Relaxed point defects in La2MgNbO6 (P21/c)

Each is one defect in a periodic cell, named by the atoms that it adds and removes. Nearby atoms may have rearranged, and its site needn't be the most stable one. Unless it was free, the lattice is the bulk crystal's, which may come from another functional.

One interstitial He atom (HeLa12Mg6Nb6O36, net moment 6 μB), relaxed in r2SCAN with the lattice free:
61
Lattice="5.6692 -5.7201 -0.0114 -5.6596 0.0019 -7.957 5.689 5.7317 -7.9905" pbc="T T T"
Nb 2.861 2.864 -15.938
O 4.048 1.2 -15.606
He 0.836 4.218 -14.449
O 2.45 2.809 -13.986
O 6.25 0.408 -13.946
O 4.586 -1.662 -12.462
O 4.037 1.119 -12.249
Nb 5.719 0.048 -11.987
Mg -2.788 2.874 -11.964
Mg 2.876 2.856 -11.988
O 1.717 4.617 -11.719
O 1.733 -1.138 -11.618
O 1.191 1.639 -11.576
O 6.881 1.696 -11.506
O 3.413 -2.942 -9.986
La 0.062 -2.567 -9.968
O -0.461 -0.087 -9.988
O 5.212 -0.122 -10.008
La -2.841 0.315 -9.967
La 2.845 0.311 -9.953
La 8.485 0.332 -9.986
O 3.368 2.782 -9.973
La 0.106 3.17 -10.019
La 5.763 3.208 -9.981
O 1.223 -3.967 -8.363
O 1.709 -1.196 -8.388
O 7.389 -1.196 -8.438
O 1.201 1.735 -8.311
O 6.844 1.729 -8.322
Mg 0.037 -5.648 -7.992
Nb 2.89 -2.856 -8.004
Mg 0.03 0.011 -7.993
Mg 5.716 -0.039 -8.018
Nb 2.877 2.875 -7.996
O -1.149 -1.706 -7.662
O 4.557 -1.749 -7.681
O 4.545 3.993 -7.676
O -1.636 1.201 -7.554
O 4.023 1.154 -7.584
La 5.669 -3.158 -5.992
La -0.01 -3.056 -5.982
O 2.386 -2.758 -6.011
La -2.74 -0.277 -5.987
La 2.882 -0.338 -6.019
La 8.637 -0.289 -6.033
O 6.214 -0.04 -5.994
O 0.51 0.063 -5.979
O 2.384 2.939 -6.017
La 5.549 2.33 -5.95
O 4.545 -1.686 -4.389
O -1.153 -1.643 -4.38
O 4.024 1.094 -4.355
O 4.016 -4.583 -4.345
Mg 2.856 -2.863 -3.99
Nb 5.718 -0.058 -3.996
Nb 0.025 0.018 -3.988
O 1.693 -1.124 -3.689
O 1.195 1.676 -3.599
O 3.354 -2.95 -1.984
O -0.475 -0.04 -2.022
O 1.707 -1.17 -0.463

One interstitial N atom (La16Mg8NNb8O48, net moment 5 μB), relaxed in r2SCAN with the lattice free:
81
Lattice="-5.661 5.6537 -8.0344 -0.0064 -11.3315 -0.0125 -11.3325 -0.0063 0.0141" pbc="T T T"
O -6.915 -1.725 -7.905
O -12.568 3.969 -7.825
O -7.03 4.112 -7.843
O -13.054 -4.482 -7.731
O -7.385 -4.457 -7.68
O -12.548 -1.706 -7.745
N -7.366 1.282 -7.688
O -13.083 1.25 -7.633
La -5.745 2.876 -6.179
O -14.59 3.268 -6.209
La -8.567 -5.842 -6.101
O -5.253 -5.666 -6.075
O -14.692 -2.881 -6.073
O -8.965 -2.708 -6.057
O -5.446 -0.627 -6.063
La -14.258 -0.343 -6.093
La -8.41 -0.287 -6.059
O -10.829 0.082 -6.062
O -9.05 3.028 -6.123
La -14.19 -5.745 -6.017
O -10.966 -5.584 -6.041
La -11.375 -3.076 -6.047
La -5.819 -3.01 -6.021
La -11.438 2.594 -6.021
O -4.381 1.304 -5.253
O -6.96 -7.22 -4.504
O -7.173 1.225 -4.472
O -12.566 -7.288 -4.43
O -7.401 -4.495 -4.387
O -12.556 -1.641 -4.443
O -13.001 1.158 -4.434
O -13.049 -4.513 -4.303
O -6.872 -1.616 -4.257
Nb -5.756 -5.642 -4.058
Nb -11.377 0.025 -4.089
Nb -5.562 0.106 -4.131
Mg -3.034 2.684 -4.107
Mg -8.524 2.871 -4.087
Nb -11.391 -5.667 -4.05
Mg -8.538 -2.799 -4.013
Mg -2.889 -2.834 -4.038
O -9.721 -6.777 -3.767
O -4.15 -6.898 -3.729
O -4.511 -4.086 -3.662
O -4.085 -1.165 -3.681
O -9.72 -1.126 -3.717
O -10.156 1.658 -3.713
O -10.217 -3.996 -3.649
O -4.558 1.466 -2.979
O -8.072 -8.554 -2.06
O -2.396 -8.551 -2.053
La -11.384 -8.239 -2.095
O -11.837 -5.73 -2.061
O -6.253 -5.665 -2.057
La -2.902 -5.502 -2.102
La -8.62 -5.433 -2.089
La -11.36 -2.54 -2.089
La -5.671 -2.536 -2.058
O -6.279 -0.184 -2.123
O -11.81 -0.025 -2.086
La -8.564 0.283 -2.074
La -5.696 -8.173 -1.965
O -8.094 -2.971 -1.974
O -2.449 -2.91 -2.015
La -2.889 0.206 -1.897
O -9.702 -6.846 -0.467
O -4.078 -6.814 -0.483
O -9.743 -1.222 -0.488
O -10.219 -9.614 -0.384
O -4.534 -3.938 -0.367
O -4.1 -1.149 -0.414
O -10.122 -3.971 -0.322
O -4.586 -9.569 -0.181
Mg -0.059 -11.252 -0.08
Nb -8.571 -8.5 -0.051
Nb -2.897 -8.474 -0.073
Mg -5.735 0.021 -0.069
Mg -0.047 -5.692 -0.022
Mg -5.715 -5.626 -0.022
Nb -2.847 -2.934 -0.023
Nb -8.529 -2.789 -0.031

One interstitial B atom (BLa16Mg8Nb8O48, net moment 5 μB), relaxed in r2SCAN with the lattice free:
81
Lattice="-5.6455 -5.7418 -7.9385 5.7381 -5.7495 7.8776 -5.6818 -5.657 7.9151" pbc="T T T"
O -5.062 -5.599 -5.919
O -6.758 -7.44 -4.363
Nb -5.62 -5.735 -4.044
Mg -2.742 -8.632 -3.944
O -3.947 -6.94 -3.679
O -7.759 -8.936 -2.025
La -5.536 -8.391 -1.983
La -3.084 -5.351 -2.024
O -2.405 -8.854 -1.919
O -2.448 -2.708 -1.941
O -9.871 -10.059 -0.44
O -3.949 -7.004 -0.383
O -4.323 -9.825 -0.258
Mg -0.167 -5.586 -0.108
Nb -2.773 -8.598 0.014
Mg -5.68 -5.742 0.003
O -1.443 -10.09 0.334
O -6.757 -7.48 0.332
O -1.304 -7.313 0.331
O -7.179 -10.34 0.358
O -1.16 -1.68 0.41
O -1.642 -4.407 0.526
La 0.142 -8.726 1.908
O -3.276 -8.483 1.92
O 0.57 -5.699 1.902
La -2.787 -11.768 1.985
La -8.303 -11.61 1.973
La -5.743 -8.959 1.967
La -2.828 -5.932 2.014
O -5.198 -5.57 1.983
La 0.023 -3.153 2.043
O -5.181 -11.399 2.112
O -7.252 -10.232 3.476
O -1.109 -7.38 3.516
O -1.57 -10.318 3.602
O -6.809 -7.348 3.559
O -1.6 -4.613 3.584
O -6.684 -13.182 3.794
Mg -2.765 -8.575 3.918
Mg -8.471 -8.534 3.926
Nb 0.073 -5.734 3.87
Nb -5.648 -5.748 3.97
Mg -2.794 -2.868 4.007
O -3.798 -12.554 4.069
O 1.75 -6.887 4.143
Nb -5.569 -11.479 4.224
O 1.233 -9.735 4.28
O -3.95 -6.853 4.255
O 1.227 -4.101 4.299
O -4.388 -9.745 4.351
O -0.288 -11.62 5.826
La -2.708 -11.162 5.771
O -6.531 -10.684 5.809
La -5.654 -8.352 5.869
La 0.148 -8.299 5.893
O -0.306 -5.86 5.892
La 2.828 -5.606 5.878
La -5.606 -14.502 5.982
O -2.246 -8.647 5.97
La -2.724 -5.521 5.969
O -4.885 -12.2 6.394
B -4.03 -12.898 7.22
O 1.252 -9.763 7.525
O -4.381 -9.713 7.598
O -3.955 -7.05 7.551
O 1.707 -6.923 7.597
Nb -2.768 -14.301 7.806
Nb -2.791 -8.599 7.915
Nb 2.919 -8.566 7.93
Mg 0.071 -5.758 7.966
Mg -5.601 -5.746 7.961
O -1.643 -10.243 8.196
O -1.167 -7.456 8.251
O -3.169 -14.264 9.84
La -2.717 -11.754 9.813
O 2.358 -8.556 9.876
O -3.17 -8.471 9.854
La 0.001 -8.829 9.997
O -1.57 -10.298 11.559
O 1.29 -9.859 12.229
O -0.443 -11.499 13.834

One interstitial Ni atom (La16Mg8Nb8NiO48, net moment 6 μB), relaxed in r2SCAN with the lattice free:
81
Lattice="-5.7127 5.5706 -8.0628 -0.0852 -11.2486 -0.0169 -5.6563 5.5938 8.0515" pbc="T T T"
La -5.65 -2.991 -6.559
O -5.311 -5.461 -6.016
O -5.247 -0.108 -6.009
La -5.787 2.44 -5.957
O -7.074 -1.733 -4.643
O -7.364 0.981 -4.373
O -6.828 3.948 -4.426
O -7.703 6.441 -4.253
Nb -5.838 -5.47 -4.077
Ni -5.759 -2.876 -4.056
Mg -8.538 2.725 -4.053
Nb -5.681 -0.282 -4.035
Mg -2.895 2.771 -4.042
O -3.73 -0.944 -3.843
O -4.154 -6.733 -3.739
O -4.606 1.548 -3.669
O -4.444 -4.019 -3.469
O -2.477 -8.538 -2.067
O -6.208 -0.292 -2.096
La -8.631 0.183 -2.085
O -8.031 2.677 -2.061
La -5.646 3.056 -2.138
O -6.187 5.604 -2.086
La -8.638 5.782 -2.079
La -2.966 -5.417 -2.042
O -8.245 -3.003 -2.01
O -2.313 -2.895 -1.968
La -2.915 0.244 -2.014
La -5.868 -2.761 -1.553
O -4.186 -6.905 -0.541
O -10.214 1.531 -0.493
O -9.777 -1.282 -0.417
O -4.069 -1.282 -0.377
O -4.565 1.612 -0.409
O -9.832 4.245 -0.412
O -10.177 7.15 -0.328
O -4.43 -4.098 -0.227
Nb -8.513 2.729 -0.08
Nb -2.807 -2.844 0.011
Mg -5.721 -0.047 -0.005
Nb -2.914 2.77 -0.044
Mg -5.667 5.532 0.013
Nb -8.576 8.361 0.036
O -1.376 -7.225 0.178
O -1.651 1.208 0.345
O -6.913 3.94 0.284
O -6.961 -1.689 0.433
O -1.156 -1.687 0.377
O -7.398 1.123 0.357
O -7.258 6.845 0.369
O -1.619 -4.418 0.491
O -8.929 2.844 1.949
O -3.408 2.821 1.936
La -2.84 -5.906 1.993
O -5.258 -5.65 2.012
O -3.328 -2.785 2.018
La -8.543 -0.342 2.025
La -2.806 -0.318 1.982
O -5.215 0.028 2.015
La -5.772 2.494 1.983
La -8.451 5.308 2.035
O -9.058 8.413 2.018
La -5.73 -3.14 2.09
O -6.939 -1.675 3.61
O -6.783 3.917 3.608
O -7.406 1.06 3.652
O -7.275 6.735 3.671
Nb -5.733 -0.028 3.996
Mg -2.872 2.723 3.982
Mg -8.505 2.796 4.037
Nb -5.644 5.548 4.023
O -4.102 -1.215 4.348
O -4.056 -6.789 4.351
O -4.523 -4.054 4.393
O -4.594 1.602 4.411
La -5.732 -2.589 5.912
O -6.204 -0.08 5.991
La -5.605 3.025 6.036
O -6.162 5.492 6.005
Mg -5.71 -0.012 8.006
Mg -5.655 5.566 8.024

One interstitial C atom (CLa16Mg8Nb8O48, net moment 6 μB), relaxed in r2SCAN with the lattice free:
81
Lattice="-5.7544 -5.6357 -7.9764 -0.0158 -11.3384 0.0589 -5.6844 5.6202 7.9496" pbc="T T T"
La -5.89 -14.474 -5.99
La -5.799 -8.697 -5.985
O -5.259 -5.616 -5.984
O -5.328 -11.22 -5.884
O -6.929 -12.951 -4.388
O -6.969 -7.282 -4.405
O -7.416 -4.51 -4.363
O -7.346 -10.138 -4.313
Nb -5.771 -5.668 -4
Mg -3.033 -2.857 -4.042
Nb -5.802 -11.354 -3.943
O -4.563 -9.803 -3.607
O -4.126 -6.853 -3.636
O -4.573 -4.083 -3.561
O -4.345 -12.585 -3.505
La -2.798 -11.212 -2.082
O -6.343 -11.457 -2.028
La -8.749 -11.027 -1.952
O -2.402 -8.641 -1.967
O -8.132 -8.547 -1.983
La -5.724 -8.206 -2.01
O -6.26 -5.714 -2.012
La -8.658 -5.437 -2.005
La -2.951 -5.402 -1.999
O -8.105 -2.927 -1.984
O -2.41 -2.922 -1.98
La -5.732 -2.647 -1.948
O -4.05 -1.198 -0.476
O -10.333 -9.643 -0.36
O -9.84 -6.879 -0.438
O -4.093 -6.887 -0.431
O -9.786 -1.261 -0.407
O -4.643 -9.619 -0.328
O -4.541 -3.991 -0.331
O -10.196 -4.067 -0.242
Mg -5.751 -11.353 -0.018
Nb -2.928 -8.555 -0.006
Nb -8.667 -8.502 0.003
Mg -5.729 -5.669 0.014
Mg -0.038 -5.702 0.046
Nb -8.556 -2.838 0.005
Nb -2.896 -2.835 -0.001
O -1.248 -7.381 0.345
O -6.987 -7.344 0.297
O -6.887 -1.706 0.313
O -1.189 -1.699 0.309
O -7.469 -10.166 0.402
O -1.722 -10.187 0.414
O -7.345 -4.435 0.411
O -1.647 -4.421 0.416
La -5.856 -8.827 1.888
O -9.229 -8.492 1.937
La -8.533 -5.857 1.948
O -3.398 -8.489 1.982
La -2.814 -5.981 1.998
O -5.154 -5.563 2.015
La -5.76 -3.071 2.049
O -9.087 -2.791 1.984
O -3.359 -2.757 1.969
La -8.535 -0.303 1.958
La -2.847 -0.278 1.962
O -5.225 0.069 1.963
C -7.23 -7.054 3.632
O -7.252 -4.392 3.573
O -6.933 -1.578 3.593
O -7.424 1.12 3.585
Mg -2.899 -8.51 4.032
O -6.042 -7.782 3.989
Nb -5.695 -5.786 3.959
Mg -8.56 -2.868 3.981
Mg -2.888 -2.848 3.983
Nb -5.715 0.05 3.97
O -3.793 -6.639 4.242
O -4.604 -3.979 4.341
O -4.079 -1.164 4.288
O -4.434 1.52 4.499
La -5.7 -2.576 5.915
O -6.071 -5.82 5.96
O -6.248 -0.025 5.969
La -5.69 2.885 6.171
Mg -5.708 -5.728 7.981

One interstitial Cl atom (ClLa16Mg8Nb8O48, net moment 5 μB), relaxed in r2SCAN with the lattice free:
81
Lattice="-5.7372 -5.7524 -7.9819 5.7238 -5.693 7.9494 -5.7562 -5.7064 7.9745" pbc="T T T"
O -5.283 -5.772 -5.952
O -6.95 -7.487 -4.38
Nb -5.796 -5.805 -3.992
O -4.106 -6.929 -3.639
O -2.458 -8.715 -2.001
La -5.574 -8.375 -2.036
La -3.001 -5.454 -2.009
O -2.399 -2.99 -1.995
O -8.036 -8.737 -1.935
O -4.456 -9.889 -0.391
O -3.957 -6.955 -0.403
Mg -5.793 -11.439 -0.02
Nb -2.854 -8.659 -0.003
Nb -2.911 -2.981 -0.014
O -6.403 -7.926 0.131
Mg -0.177 -0.295 0.073
O -1.196 -7.566 0.344
O -1.73 -10.376 0.419
O -7.518 -10.194 0.413
O -1.712 -4.622 0.383
O -1.24 -1.883 0.367
La -8.599 -11.753 1.905
La -2.907 -6.08 1.912
La -2.888 -11.836 1.98
O -5.275 -11.421 1.982
O -3.393 -8.561 1.968
O -5.29 -5.687 2.036
O 0.432 -5.735 1.973
La -0.119 -3.265 2.014
La -5.774 -8.944 2.071
La -0.099 -8.906 2.084
O -7.022 -13.077 3.527
O -1.756 -10.367 3.615
O -7.475 -10.296 3.578
O -6.971 -7.36 3.561
O -1.221 -7.437 3.596
O -1.721 -4.677 3.684
Nb -5.818 -11.446 3.944
Mg -2.904 -8.647 3.976
Nb -5.736 -5.769 4.022
Nb -0.031 -5.791 3.96
Mg -2.876 -2.947 4.03
Mg 2.823 -2.842 3.969
O -4.155 -12.652 4.207
O 1.121 -9.771 4.275
O -4.079 -6.944 4.308
O 1.657 -6.905 4.291
O 1.22 -4.185 4.309
O -4.613 -9.826 4.368
La -5.852 -13.986 5.709
O -6.355 -11.49 5.897
O -0.525 -11.504 5.921
O -0.478 -5.848 5.946
La -2.828 -5.632 5.904
La -3.029 -11.198 5.952
O -2.373 -8.668 5.978
La -5.747 -8.382 5.965
La 0.01 -8.358 5.979
La 2.78 -5.484 6.027
O -4.342 -12.935 7.182
O -4.166 -7.053 7.513
Cl -4.574 -15.618 7.622
O -4.525 -9.849 7.6
O 1.16 -9.789 7.605
O 1.612 -7.03 7.584
Nb -2.637 -13.96 7.911
Mg -5.778 -11.57 7.916
Mg -0.178 -11.508 7.984
Nb -2.902 -8.605 7.986
O -2.317 -12.048 8.068
O -1.342 -7.254 8.302
O -1.505 -9.86 8.546
O -3.345 -14.002 9.768
La -0.036 -8.77 9.947
O 2.361 -8.598 9.942
O -3.502 -8.571 9.966
La -2.924 -11.435 10.174
O -1.6 -10.164 11.719
Mg -2.906 -14.264 11.884
O 1.219 -9.865 12.432
O -0.614 -11.634 13.935

One interstitial F atom (FLa16Mg8Nb8O48, net moment 7 μB), relaxed in r2SCAN with the lattice free:
81
Lattice="-5.6921 5.5947 -7.9282 -0.0273 -11.3256 -0.0773 -5.7614 -5.6225 7.9702" pbc="T T T"
O -5.227 -5.649 -6
La -5.762 -3.138 -6.024
O -5.206 0.056 -5.983
La -5.785 2.56 -5.858
O -6.971 -7.303 -4.409
O -6.919 -1.652 -4.446
O -7.432 1.106 -4.369
O -7.366 -4.525 -4.346
Nb -5.725 -5.683 -4.025
Mg -2.9 -2.838 -3.998
Nb -5.726 -0.032 -4.003
Mg -2.878 2.801 -3.99
O -4.068 -6.829 -3.696
O -4.044 -1.135 -3.678
O -4.516 -4.075 -3.592
O -4.575 1.643 -3.578
O -2.379 -8.575 -2.054
La -8.631 0.308 -2.064
O -8.109 -8.583 -2.048
La -5.724 -8.246 -2.037
O -6.2 -5.741 -2.045
La -8.603 -5.484 -1.995
La -2.947 -5.445 -2.048
O -8.08 -2.995 -2.032
La -5.761 -2.614 -1.972
O -6.244 -0.071 -2.042
La -2.906 0.254 -1.996
O -2.4 -2.94 -1.921
O -9.853 -6.974 -0.452
O -4.108 -6.895 -0.466
O -10.011 -4.25 -0.481
O -4.13 -1.268 -0.507
O -10.318 -9.66 -0.378
O -4.522 -9.686 -0.41
O -4.459 -4.047 -0.346
O -9.013 -0.831 -0.161
Nb -2.885 -8.501 -0.071
Nb -8.631 -8.549 -0.045
Mg -11.44 -5.665 -0.017
Mg -5.761 -5.675 -0.03
Nb -8.689 -2.765 -0.04
Nb -2.944 -2.774 0.038
F -10.95 -2.06 0.007
Mg -5.766 -0.05 -0.006
Mg -0.052 -0.038 0.015
O -6.987 -7.331 0.271
O -1.267 -7.266 0.271
O -6.748 -1.872 0.261
O -7.329 -10.036 0.413
O -1.654 -10.039 0.365
O -7.427 -4.485 0.355
O -1.654 -4.302 0.366
O -1.676 -1.432 0.559
O -5.324 -11.259 1.935
La -5.807 -8.74 1.917
O -3.399 -8.448 1.911
La -8.583 -5.934 1.9
La -2.859 -5.938 1.914
O -3.516 -2.741 1.938
La -8.588 -11.503 1.983
La -2.936 -11.426 2.023
O -9.137 -8.464 1.954
O -5.273 -5.642 1.992
La -5.92 -3.151 1.982
O -9.133 -2.691 1.979
O -7.005 -12.931 3.518
O -6.951 -7.328 3.565
O -7.399 -10.113 3.689
O -7.474 -4.564 3.663
Nb -5.789 -11.349 3.921
Mg -2.882 -8.463 3.93
Mg -2.939 -2.793 3.941
Nb -5.772 -5.692 3.98
O -4.113 -12.448 4.246
O -4.528 -9.732 4.235
O -4.088 -6.797 4.246
O -4.626 -4.011 4.393
La -5.777 -8.41 5.75
La -5.746 -13.838 5.903
O -6.294 -11.297 5.911
O -6.258 -5.832 5.979

One interstitial Na atom (La16Mg8NaNb8O48, net moment 7 μB), relaxed in r2SCAN with the lattice free:
81
Lattice="-5.6214 -5.7359 -7.942 -5.6463 -5.743 7.9766 -11.3469 0.0781 0.029" pbc="T T T"
La -8.373 -6.066 -5.992
La -14.143 -5.995 -6.017
O -10.716 -5.629 -5.968
O -16.532 -5.577 -5.941
O -12.445 -7.333 -4.408
O -12.95 -4.631 -4.384
O -18.13 -7.336 -4.328
O -7.308 -4.605 -4.293
Mg -14.142 -3.053 -4.056
Mg -14.113 -8.496 -3.983
Nb -11.264 -5.732 -3.99
Nb -5.634 -5.728 -3.97
Mg -8.467 -2.86 -3.928
O -15.309 -6.78 -3.691
O -9.608 -6.88 -3.625
O -4.485 -4.095 -3.564
O -10.115 -4.092 -3.516
La -11.181 -8.242 -1.958
La -16.994 -8.143 -1.96
O -11.713 -5.81 -1.972
O -6.137 -5.806 -1.967
La -14.095 -5.556 -1.963
La -5.563 -2.515 -1.998
O -19.317 -8.595 -1.923
O -13.629 -8.272 -1.935
La -8.51 -5.455 -1.929
O -13.534 -3.264 -1.941
O -7.972 -2.98 -1.926
La -11.111 -2.641 -1.917
O -3.853 -1.168 -0.534
O -9.607 -6.952 -0.358
O -9.64 -1.163 -0.389
O -10.122 -9.771 -0.331
O -15.324 -6.777 -0.269
O -10.097 -4.018 -0.287
O -4.494 -3.954 -0.253
O -15.908 -9.557 -0.233
Nb -8.431 -2.852 0.05
Mg -5.675 0.033 0.011
Nb -19.804 -8.557 0.062
Nb -14.139 -8.405 0.121
Mg -11.258 -5.717 0.089
Mg -5.644 -5.711 0.063
Nb -14.142 -2.901 0.057
O -12.494 -1.726 0.324
O -6.767 -1.721 0.326
O -18.643 -10.251 0.431
O -12.97 -10.186 0.446
O -18.148 -7.402 0.4
O -12.393 -7.4 0.445
O -12.949 -4.511 0.535
O -7.305 -4.528 0.498
La -17.01 -8.902 2.045
La -11.367 -8.923 2.047
O -8.971 -8.608 1.984
La -5.695 -3.153 2.049
O -3.325 -2.755 1.998
O -8.999 -2.716 1.983
O -14.662 -8.486 2.099
La -14.1 -6.062 2.052
La -8.359 -6.079 2.104
O -16.541 -5.565 2.141
O -10.726 -5.573 2.085
La -11.383 -3.147 2.078
O -18.168 -7.43 3.686
O -12.452 -7.388 3.652
O -12.968 -4.561 3.71
O -7.32 -4.501 3.727
Nb -11.278 -5.709 4.038
Mg -14.172 -2.806 4.007
Nb -5.659 -5.745 4.063
O -9.658 -6.901 4.294
O -15.342 -6.877 4.436
O -4.495 -4.055 4.407
O -10.195 -3.927 4.452
Na -7.946 -7.11 5.567
O -6.207 -5.854 5.971
O -11.792 -5.79 6.001
La -14.211 -5.36 6.004
La -8.688 -4.809 6.249
Mg -5.674 -5.761 7.943
